Relaxed surfaces of N7W2Co2Rb4 (P-1)

Miller indices refer to the conventional cell with roughly a = 6.0 Å, b = 6.0 Å, c = 10.0 Å, alpha = 89.5°, beta = 72.8°, gamma = 119.7°. A slab's termination, or an adsorbate's site, needn't be the most stable one. Unless it was free, the lattice is the bulk crystal's, which may come from another functional.

A (001) slab (8 Co, 28 N, 16 Rb and 8 W atoms, net moment 4 μB), relaxed in r2SCAN with the first 28 atoms held:
60
Lattice="5.8976 0 0 0.0213 10.3312 0 0 0 33.8172" pbc="T T F"
Rb 3.386 8.651 12.608
Rb 0.45 3.352 12.828
W 0.483 6.823 13.87
W 3.483 1.7 14.137
N 4.603 6.393 14.223
N 4.998 0.724 14.393
N 0.805 8.48 14.565
Co 3.368 5.153 14.691
N 1.609 5.594 14.707
N 3.813 3.42 14.762
Co 0.752 10.292 14.848
N 2.152 0.987 15.208
Rb 3.702 8.69 16.005
Rb 0.507 3.296 16.311
Rb 0.776 6.979 17.506
Rb 3.478 1.586 17.812
N 5.028 9.288 18.609
Co 0.552 10.315 18.969
N 5.571 4.681 19.11
Co 3.812 5.122 19.127
N 3.367 6.855 19.055
N 0.478 1.795 19.252
N 2.182 9.551 19.425
N 2.577 3.882 19.594
W 3.697 8.575 19.68
W 0.799 3.452 19.947
Rb 0.833 6.923 20.989
Rb 3.794 1.624 21.209
Rb 3.238 5.243 8.089
Rb 0.188 10.151 8.293
N 1.674 7.506 9.049
Co 3.052 8.575 9.444
N 2.15 2.985 9.619
Co 0.384 3.379 9.597
N 5.819 5.109 9.57
N 2.886 0.038 9.763
N 4.717 7.868 9.86
N 5.066 2.091 9.966
W 0.307 6.847 10.115
W 3.285 1.713 10.373
Rb 3.34 5.193 11.504
Rb 0.416 10.243 11.686
N 0.772 6.848 11.991
N 3.048 1.726 12.261
N 4.132 8.549 21.557
N 0.511 3.427 21.826
Rb 0.867 0.032 22.131
Rb 3.84 5.082 22.313
W 3.895 8.562 23.444
W 0.975 3.428 23.703
N 2.114 8.184 23.852
N 2.463 2.407 23.957
N 4.294 10.237 24.054
N 1.361 5.166 24.248
Co 0.898 6.896 24.221
N 5.03 7.29 24.198
Co 4.128 1.7 24.374
N 5.506 2.769 24.768
Rb 1.095 0.124 25.525
Rb 3.942 5.032 25.728
